Relaxed structures from a DFT study of the N vacancy at the threading edge (a-type) dislocation in AlN (P63mc)

They can include metastable forms and reference structures, such as a clean host or a free molecule. Learned potentials proposed many of the starting structures, and made any amorphous part.

The defect in the perfect supercell (Al336N335, net moment 1 μB), relaxed in r2SCAN:
671
Lattice="17.088 -18.8346 0 20.1949 18.8346 0 0 0 9.9566" pbc="T T T"
Al 1.648 -0.848 0.031
Al 3.112 1.688 0.03
N 17.114 -17.056 1.812
N 15.532 -14.352 1.868
N 18.647 -14.352 1.875
N 21.749 -14.354 1.888
N 10.872 -11.659 1.879
N 13.979 -11.66 1.877
N 17.088 -11.662 1.877
N 20.195 -11.663 1.884
N 23.3 -11.664 1.886
N 9.32 -8.969 1.883
N 12.427 -8.969 1.881
N 15.535 -8.97 1.88
N 18.642 -8.972 1.882
N 21.748 -8.972 1.884
N 24.854 -8.972 1.885
N 7.768 -6.279 1.886
N 10.875 -6.278 1.884
N 13.982 -6.279 1.883
N 17.089 -6.28 1.882
N 20.195 -6.28 1.883
N 23.301 -6.28 1.884
N 26.408 -6.28 1.884
N 29.516 -6.278 1.884
N 6.217 -3.59 1.89
N 9.323 -3.588 1.887
N 12.43 -3.588 1.885
N 15.536 -3.588 1.884
N 18.642 -3.589 1.883
N 21.749 -3.589 1.883
N 24.855 -3.589 1.883
N 27.962 -3.588 1.882
N 31.07 -3.587 1.882
N 1.558 -0.921 1.927
N 4.665 -0.899 1.898
N 7.772 -0.898 1.89
N 10.877 -0.897 1.887
N 13.983 -0.897 1.885
N 17.089 -0.897 1.884
N 20.195 -0.897 1.884
N 23.302 -0.898 1.883
N 26.408 -0.898 1.881
N 29.515 -0.897 1.879
N 32.624 -0.896 1.876
N 35.733 -0.901 1.875
N 3.13 1.801 1.926
N 6.221 1.791 1.894
N 9.325 1.794 1.889
N 12.43 1.794 1.887
N 15.536 1.795 1.885
N 18.642 1.795 1.884
N 21.748 1.794 1.883
N 24.854 1.794 1.882
N 27.96 1.794 1.88
N 31.067 1.794 1.876
N 34.176 1.796 1.867
N 7.767 4.482 1.889
N 10.875 4.485 1.887
N 13.982 4.486 1.886
N 17.088 4.486 1.885
N 20.194 4.486 1.884
N 23.3 4.485 1.883
N 26.407 4.485 1.881
N 29.513 4.485 1.879
N 32.619 4.486 1.874
N 9.32 7.174 1.886
N 12.428 7.176 1.886
N 15.535 7.178 1.885
N 18.641 7.178 1.885
N 21.747 7.177 1.885
N 24.854 7.176 1.884
N 27.96 7.175 1.882
N 10.874 9.865 1.885
N 13.981 9.867 1.885
N 17.089 9.87 1.885
N 20.195 9.869 1.886
N 23.301 9.867 1.886
N 26.408 9.865 1.885
N 15.535 12.559 1.884
N 18.643 12.561 1.886
N 21.749 12.559 1.889
N 24.857 12.555 1.888
N 17.09 15.249 1.884
N 20.197 15.249 1.888
N 23.308 15.244 1.894
Al 17.093 -15.253 2.434
Al 35.736 0.896 2.435
Al 13.978 -15.246 2.46
Al 20.199 -15.243 2.483
Al 12.425 -12.556 2.466
Al 15.534 -12.558 2.463
Al 18.64 -12.559 2.468
Al 21.748 -12.561 2.475
Al 10.874 -9.865 2.47
Al 13.981 -9.866 2.469
Al 17.088 -9.868 2.469
Al 20.194 -9.869 2.472
Al 23.301 -9.87 2.474
Al 26.408 -9.867 2.474
Al 9.322 -7.175 2.474
Al 12.428 -7.175 2.472
Al 15.535 -7.176 2.471
Al 18.642 -7.177 2.471
Al 21.748 -7.178 2.473
Al 24.855 -7.178 2.473
Al 27.962 -7.175 2.473
Al 4.665 -4.488 2.48
Al 7.77 -4.486 2.477
Al 10.876 -4.485 2.475
Al 13.983 -4.485 2.473
Al 17.089 -4.486 2.472
Al 20.195 -4.486 2.472
Al 23.302 -4.486 2.472
Al 26.409 -4.486 2.472
Al 29.516 -4.484 2.471
Al 3.118 -1.802 2.497
Al 6.22 -1.796 2.48
Al 9.325 -1.795 2.478
Al 12.43 -1.794 2.475
Al 15.536 -1.794 2.474
Al 18.642 -1.795 2.473
Al 21.748 -1.795 2.472
Al 24.855 -1.795 2.471
Al 27.962 -1.794 2.47
Al 31.07 -1.793 2.468
Al 34.177 -1.791 2.468
Al 1.571 0.887 2.454
Al 4.674 0.893 2.497
Al 7.774 0.895 2.48
Al 10.878 0.897 2.477
Al 13.983 0.897 2.475
Al 17.089 0.897 2.474
Al 20.195 0.897 2.473
Al 23.301 0.896 2.472
Al 26.407 0.896 2.47
Al 29.514 0.897 2.468
Al 32.622 0.898 2.463
Al 6.214 3.585 2.48
Al 9.322 3.587 2.478
Al 12.429 3.588 2.476
Al 15.535 3.589 2.474
Al 18.642 3.588 2.474
Al 21.747 3.588 2.473
Al 24.854 3.588 2.471
Al 27.96 3.588 2.469
Al 31.066 3.588 2.466
Al 7.767 6.276 2.476
Al 10.874 6.278 2.475
Al 13.982 6.28 2.475
Al 17.088 6.28 2.474
Al 20.194 6.28 2.474
Al 23.3 6.279 2.473
Al 26.407 6.279 2.471
Al 29.514 6.279 2.469
Al 12.428 8.97 2.474
Al 15.535 8.972 2.474
Al 18.642 8.972 2.475
Al 21.748 8.971 2.475
Al 24.854 8.97 2.474
Al 27.962 8.969 2.472
Al 13.982 11.661 2.473
Al 17.09 11.663 2.474
Al 20.196 11.663 2.476
Al 23.302 11.661 2.477
Al 26.41 11.658 2.476
Al 15.536 14.353 2.472
Al 18.644 14.354 2.475
Al 21.75 14.353 2.48
Al 20.193 17.036 2.483
N 17.084 -15.241 4.334
N 35.722 0.897 4.334
N 13.976 -15.245 4.358
N 20.192 -15.248 4.384
N 12.425 -12.555 4.365
N 15.532 -12.554 4.362
N 18.64 -12.558 4.368
N 21.747 -12.562 4.377
N 10.873 -9.865 4.37
N 13.98 -9.864 4.368
N 17.088 -9.867 4.369
N 20.194 -9.869 4.372
N 23.301 -9.87 4.374
N 26.408 -9.867 4.375
N 9.321 -7.175 4.373
N 12.428 -7.175 4.372
N 15.535 -7.176 4.371
N 18.642 -7.177 4.372
N 21.748 -7.178 4.373
N 24.855 -7.178 4.373
N 27.962 -7.176 4.373
N 4.662 -4.484 4.38
N 7.769 -4.485 4.377
N 10.876 -4.484 4.375
N 13.983 -4.485 4.373
N 17.089 -4.486 4.372
N 20.195 -4.486 4.372
N 23.302 -4.487 4.372
N 26.408 -4.486 4.372
N 29.516 -4.484 4.372
N 3.108 -1.792 4.395
N 6.217 -1.795 4.38
N 9.323 -1.794 4.377
N 12.43 -1.794 4.375
N 15.536 -1.794 4.374
N 18.642 -1.795 4.373
N 21.748 -1.795 4.372
N 24.855 -1.795 4.372
N 27.961 -1.794 4.37
N 31.068 -1.793 4.369
N 34.176 -1.791 4.368
N 1.545 0.902 4.361
N 4.66 0.895 4.394
N 7.769 0.896 4.38
N 10.876 0.897 4.377
N 13.983 0.897 4.375
N 17.089 0.897 4.374
N 20.195 0.897 4.373
N 23.301 0.896 4.372
N 26.407 0.896 4.37
N 29.512 0.897 4.367
N 32.618 0.897 4.362
N 6.211 3.587 4.381
N 9.321 3.587 4.378
N 12.428 3.588 4.376
N 15.535 3.588 4.375
N 18.641 3.588 4.374
N 21.747 3.588 4.373
N 24.853 3.588 4.371
N 27.959 3.588 4.369
N 31.065 3.588 4.365
N 7.766 6.276 4.377
N 10.874 6.278 4.376
N 13.982 6.28 4.375
N 17.088 6.28 4.374
N 20.194 6.28 4.374
N 23.3 6.279 4.373
N 26.407 6.279 4.371
N 29.513 6.279 4.369
N 12.428 8.97 4.374
N 15.536 8.971 4.374
N 18.642 8.972 4.375
N 21.748 8.971 4.375
N 24.854 8.97 4.374
N 27.961 8.969 4.372
N 13.982 11.661 4.373
N 17.09 11.664 4.375
N 20.195 11.663 4.376
N 23.301 11.662 4.377
N 26.409 11.66 4.376
N 15.536 14.353 4.372
N 18.645 14.356 4.377
N 21.748 14.354 4.38
N 20.194 17.045 4.384
Al 17.071 -17.031 4.915
Al 15.531 -14.349 4.942
Al 34.172 1.795 4.942
Al 18.636 -14.353 4.954
Al 21.744 -14.355 4.974
Al 10.872 -11.659 4.957
Al 13.979 -11.658 4.954
Al 17.086 -11.661 4.956
Al 20.193 -11.663 4.961
Al 23.3 -11.664 4.965
Al 9.32 -8.968 4.961
Al 12.427 -8.968 4.959
Al 15.534 -8.97 4.958
Al 18.641 -8.971 4.96
Al 21.748 -8.972 4.962
Al 24.854 -8.972 4.963
Al 7.768 -6.278 4.965
Al 10.875 -6.278 4.963
Al 13.982 -6.279 4.961
Al 17.089 -6.28 4.961
Al 20.195 -6.28 4.961
Al 23.301 -6.28 4.962
Al 26.408 -6.28 4.962
Al 29.516 -6.278 4.962
Al 6.216 -3.588 4.969
Al 9.323 -3.588 4.966
Al 12.429 -3.588 4.963
Al 15.536 -3.588 4.962
Al 18.642 -3.589 4.962
Al 21.749 -3.589 4.961
Al 24.855 -3.589 4.961
Al 27.962 -3.588 4.96
Al 31.069 -3.586 4.96
Al 1.552 -0.884 4.966
Al 4.666 -0.899 4.976
Al 7.77 -0.898 4.969
Al 10.877 -0.897 4.966
Al 13.983 -0.897 4.964
Al 17.089 -0.897 4.963
Al 20.195 -0.897 4.962
Al 23.301 -0.898 4.961
Al 26.408 -0.897 4.96
Al 29.514 -0.897 4.958
Al 32.621 -0.895 4.956
Al 35.728 -0.891 4.954
Al 3.096 1.789 4.966
Al 6.216 1.794 4.972
Al 9.323 1.793 4.967
Al 12.429 1.794 4.965
Al 15.536 1.795 4.963
Al 18.642 1.794 4.963
Al 21.748 1.794 4.962
Al 24.854 1.794 4.96
Al 27.96 1.794 4.958
Al 31.066 1.795 4.954
Al 7.766 4.483 4.967
Al 10.874 4.484 4.965
Al 13.982 4.486 4.964
Al 17.088 4.486 4.963
Al 20.194 4.486 4.963
Al 23.3 4.485 4.962
Al 26.406 4.485 4.96
Al 29.513 4.485 4.957
Al 32.618 4.486 4.952
Al 9.32 7.174 4.965
Al 12.428 7.176 4.964
Al 15.535 7.177 4.964
Al 18.641 7.177 4.963
Al 21.747 7.177 4.963
Al 24.854 7.176 4.962
Al 27.96 7.176 4.96
Al 10.874 9.865 4.963
Al 13.981 9.867 4.963
Al 17.089 9.869 4.964
Al 20.195 9.869 4.964
Al 23.301 9.868 4.964
Al 26.408 9.866 4.963
Al 15.535 12.559 4.963
Al 18.643 12.562 4.965
Al 21.749 12.56 4.967
Al 24.856 12.557 4.967
Al 23.303 15.247 4.972
Al 17.089 15.251 4.961
Al 20.196 15.254 4.974
N 17.029 -17.007 6.791
N 15.523 -14.339 6.843
N 34.16 1.798 6.842
N 18.637 -14.354 6.856
N 21.737 -14.364 6.876
N 10.87 -11.658 6.857
N 13.976 -11.655 6.854
N 17.087 -11.661 6.857
N 20.193 -11.664 6.861
N 23.297 -11.667 6.866
N 9.319 -8.968 6.861
N 12.426 -8.967 6.859
N 15.535 -8.969 6.859
N 18.642 -8.971 6.86
N 21.747 -8.973 6.862
N 24.853 -8.973 6.863
N 7.768 -6.278 6.864
N 10.874 -6.278 6.862
N 13.982 -6.279 6.861
N 17.089 -6.279 6.861
N 20.195 -6.28 6.861
N 23.301 -6.281 6.862
N 26.408 -6.28 6.862
N 29.516 -6.278 6.862
N 6.215 -3.587 6.868
N 9.322 -3.587 6.865
N 12.429 -3.588 6.863
N 15.536 -3.588 6.862
N 18.642 -3.588 6.862
N 21.749 -3.589 6.861
N 24.855 -3.589 6.861
N 27.962 -3.589 6.861
N 31.07 -3.587 6.86
N 1.554 -0.863 6.884
N 4.665 -0.899 6.87
N 7.769 -0.897 6.869
N 10.876 -0.897 6.865
N 13.983 -0.897 6.864
N 17.089 -0.897 6.863
N 20.195 -0.897 6.862
N 23.301 -0.898 6.861
N 26.408 -0.898 6.86
N 29.514 -0.897 6.858
N 32.621 -0.896 6.856
N 35.73 -0.89 6.856
N 3.08 1.777 6.883
N 6.211 1.792 6.868
N 9.321 1.793 6.867
N 12.429 1.794 6.865
N 15.536 1.795 6.863
N 18.642 1.795 6.863
N 21.748 1.794 6.862
N 24.853 1.794 6.86
N 27.958 1.794 6.858
N 31.062 1.795 6.854
N 7.764 4.481 6.867
N 10.874 4.484 6.865
N 13.982 4.486 6.864
N 17.088 4.486 6.863
N 20.194 4.486 6.863
N 23.3 4.486 6.862
N 26.406 4.485 6.86
N 29.511 4.486 6.857
N 32.615 4.488 6.851
N 9.319 7.173 6.865
N 12.427 7.176 6.864
N 15.535 7.178 6.864
N 18.641 7.178 6.864
N 21.747 7.177 6.863
N 24.853 7.177 6.862
N 27.96 7.176 6.86
N 10.873 9.865 6.863
N 13.981 9.868 6.863
N 17.089 9.871 6.864
N 20.195 9.87 6.864
N 23.301 9.868 6.864
N 26.408 9.867 6.863
N 15.536 12.559 6.863
N 18.644 12.566 6.866
N 21.749 12.563 6.867
N 24.855 12.558 6.866
N 17.09 15.251 6.861
N 20.2 15.265 6.876
N 23.302 15.252 6.868
Al 13.974 -15.243 7.433
Al 17.072 -15.234 7.429
Al 12.424 -12.554 7.444
Al 15.529 -12.551 7.441
Al 18.639 -12.561 7.447
Al 10.873 -9.864 7.448
Al 13.979 -9.864 7.447
Al 17.088 -9.867 7.448
Al 15.535 -7.176 7.449
Al 18.642 -7.177 7.45
Al 29.516 -4.484 7.45
Al 24.855 -1.795 7.45
Al 27.961 -1.795 7.449
Al 31.069 -1.793 7.447
Al 34.178 -1.789 7.447
Al 1.47 0.947 7.444
Al 26.406 0.896 7.449
Al 29.511 0.897 7.446
Al 32.614 0.899 7.441
Al 35.71 0.904 7.428
Al 24.853 3.588 7.45
Al 27.959 3.588 7.447
Al 31.064 3.589 7.443
Al 26.407 6.279 7.45
Al 29.513 6.279 7.447
Al 20.179 -15.266 7.467
Al 21.743 -12.567 7.455
Al 20.194 -9.87 7.45
Al 23.299 -9.872 7.453
Al 26.408 -9.868 7.453
Al 9.321 -7.175 7.452
Al 12.428 -7.174 7.45
Al 21.748 -7.178 7.451
Al 24.854 -7.178 7.451
Al 27.962 -7.176 7.451
Al 4.661 -4.482 7.458
Al 7.769 -4.485 7.455
Al 10.876 -4.484 7.453
Al 13.983 -4.485 7.451
Al 17.089 -4.486 7.451
Al 20.195 -4.486 7.451
Al 23.302 -4.487 7.451
Al 26.408 -4.486 7.45
Al 3.109 -1.787 7.457
Al 6.217 -1.795 7.463
Al 9.323 -1.794 7.456
Al 12.43 -1.794 7.453
Al 15.536 -1.794 7.452
Al 18.642 -1.795 7.451
Al 21.748 -1.795 7.451
Al 4.657 0.892 7.457
Al 7.767 0.896 7.458
Al 10.876 0.897 7.455
Al 13.983 0.897 7.453
Al 17.089 0.897 7.452
Al 20.195 0.897 7.451
Al 23.301 0.896 7.45
Al 6.211 3.583 7.46
Al 9.32 3.587 7.456
Al 12.428 3.588 7.454
Al 15.535 3.589 7.453
Al 18.641 3.589 7.452
Al 21.747 3.588 7.451
Al 7.765 6.275 7.455
Al 10.874 6.278 7.454
Al 13.982 6.28 7.453
Al 17.088 6.28 7.453
Al 20.194 6.28 7.452
Al 23.3 6.279 7.451
Al 12.428 8.97 7.452
Al 15.536 8.972 7.453
Al 18.642 8.972 7.453
Al 21.748 8.971 7.453
Al 24.854 8.97 7.452
Al 27.961 8.97 7.451
Al 13.982 11.662 7.452
Al 17.091 11.666 7.453
Al 20.196 11.665 7.455
Al 23.302 11.662 7.455
Al 26.409 11.66 7.454
Al 15.537 14.354 7.45
Al 18.646 14.361 7.455
Al 21.75 14.357 7.46
Al 20.203 17.065 7.466
N 13.973 -15.243 9.335
N 17.074 -15.228 9.33
N 12.424 -12.554 9.344
N 15.529 -12.552 9.341
N 18.643 -12.569 9.347
N 10.873 -9.865 9.348
N 13.98 -9.864 9.347
N 17.089 -9.87 9.347
N 15.536 -7.177 9.349
N 18.642 -7.178 9.35
N 3.132 -1.82 9.348
N 24.855 -1.795 9.35
N 27.962 -1.795 9.349
N 31.071 -1.793 9.347
N 34.187 -1.789 9.347
N 4.696 0.889 9.348
N 26.406 0.896 9.349
N 29.511 0.896 9.346
N 32.615 0.899 9.341
N 35.706 0.899 9.329
N 24.853 3.588 9.35
N 27.959 3.588 9.347
N 31.064 3.588 9.343
N 26.407 6.279 9.35
N 29.513 6.279 9.347
N 20.174 -15.317 9.369
N 21.74 -12.579 9.355
N 20.195 -9.873 9.351
N 23.299 -9.875 9.353
N 26.408 -9.867 9.353
N 9.322 -7.175 9.352
N 12.428 -7.175 9.35
N 21.748 -7.179 9.351
N 24.854 -7.179 9.351
N 27.963 -7.176 9.351
N 4.667 -4.491 9.357
N 7.771 -4.486 9.355
N 10.877 -4.485 9.353
N 13.983 -4.485 9.351
N 17.089 -4.486 9.351
N 20.195 -4.487 9.351
N 23.302 -4.487 9.351
N 26.409 -4.486 9.35
N 29.517 -4.484 9.35
N 6.22 -1.797 9.362
N 9.325 -1.795 9.356
N 12.431 -1.794 9.353
N 15.536 -1.794 9.352
N 18.642 -1.795 9.351
N 21.748 -1.795 9.351
N 7.778 0.895 9.357
N 10.879 0.897 9.355
N 13.984 0.897 9.353
N 17.089 0.897 9.352
N 20.195 0.896 9.351
N 23.301 0.896 9.35
N 6.214 3.583 9.359
N 9.321 3.587 9.356
N 12.429 3.588 9.354
N 15.535 3.589 9.353
N 18.641 3.588 9.352
N 21.747 3.588 9.351
N 7.766 6.275 9.355
N 10.874 6.279 9.354
N 13.982 6.28 9.353
N 17.088 6.28 9.352
N 20.194 6.28 9.352
N 23.3 6.279 9.351
N 12.428 8.97 9.352
N 15.537 8.973 9.353
N 18.642 8.972 9.353
N 21.747 8.971 9.353
N 24.854 8.97 9.352
N 27.962 8.969 9.35
N 13.983 11.662 9.352
N 17.093 11.668 9.353
N 20.196 11.664 9.354
N 23.302 11.661 9.355
N 26.411 11.658 9.353
N 15.54 14.355 9.351
N 18.655 14.37 9.355
N 21.752 14.354 9.359
N 20.245 17.095 9.369
Al 17.091 -17.043 9.839
Al 18.641 -14.366 9.935
Al 21.735 -14.38 9.946
Al 15.521 -14.344 9.927
Al 10.871 -11.658 9.936
Al 13.977 -11.657 9.933
Al 17.088 -11.665 9.933
Al 20.193 -11.668 9.941
Al 23.295 -11.671 9.942
Al 9.32 -8.969 9.939
Al 12.427 -8.968 9.938
Al 15.535 -8.971 9.937
Al 18.642 -8.973 9.938
Al 21.747 -8.974 9.94
Al 24.853 -8.974 9.941
Al 7.769 -6.279 9.943
Al 10.875 -6.278 9.941
Al 13.982 -6.279 9.939
Al 17.089 -6.28 9.939
Al 20.195 -6.281 9.94
Al 23.301 -6.281 9.94
Al 26.408 -6.28 9.94
Al 29.516 -6.278 9.94
Al 6.218 -3.589 9.946
Al 9.324 -3.588 9.944
Al 12.43 -3.588 9.942
Al 15.536 -3.588 9.94
Al 18.642 -3.589 9.94
Al 21.749 -3.589 9.94
Al 24.855 -3.589 9.939
Al 27.962 -3.588 9.939
Al 31.071 -3.586 9.938
Al 7.772 -0.898 9.947
Al 10.878 -0.897 9.944
Al 13.983 -0.897 9.942
Al 17.089 -0.897 9.941
Al 20.195 -0.898 9.94
Al 23.302 -0.898 9.939
Al 26.408 -0.898 9.938
Al 29.516 -0.897 9.936
Al 32.627 -0.895 9.933
Al 35.742 -0.888 9.935
Al 6.228 1.792 9.949
Al 9.327 1.794 9.945
Al 12.431 1.794 9.943
Al 15.536 1.795 9.942
Al 18.642 1.794 9.941
Al 21.748 1.794 9.94
Al 24.854 1.794 9.939
Al 27.959 1.794 9.937
Al 31.064 1.795 9.933
Al 34.164 1.801 9.927
Al 7.766 4.483 9.946
Al 10.875 4.485 9.944
Al 13.982 4.486 9.942
Al 17.088 4.486 9.942
Al 20.194 4.486 9.941
Al 23.3 4.485 9.94
Al 26.406 4.485 9.938
Al 29.512 4.485 9.935
Al 32.616 4.487 9.93
Al 9.319 7.173 9.943
Al 12.428 7.176 9.942
Al 15.535 7.178 9.942
Al 18.641 7.178 9.942
Al 21.747 7.177 9.941
Al 24.854 7.176 9.94
Al 27.96 7.175 9.938
Al 10.874 9.865 9.941
Al 13.982 9.868 9.941
Al 17.09 9.872 9.942
Al 20.195 9.87 9.943
Al 23.301 9.867 9.943
Al 26.409 9.865 9.941
Al 15.537 12.561 9.941
Al 18.647 12.569 9.942
Al 21.749 12.56 9.946
Al 24.858 12.553 9.945
Al 23.31 15.237 9.949
Al 17.093 15.254 9.941
Al 20.214 15.274 9.946
Al 4.663 -0.898 9.951
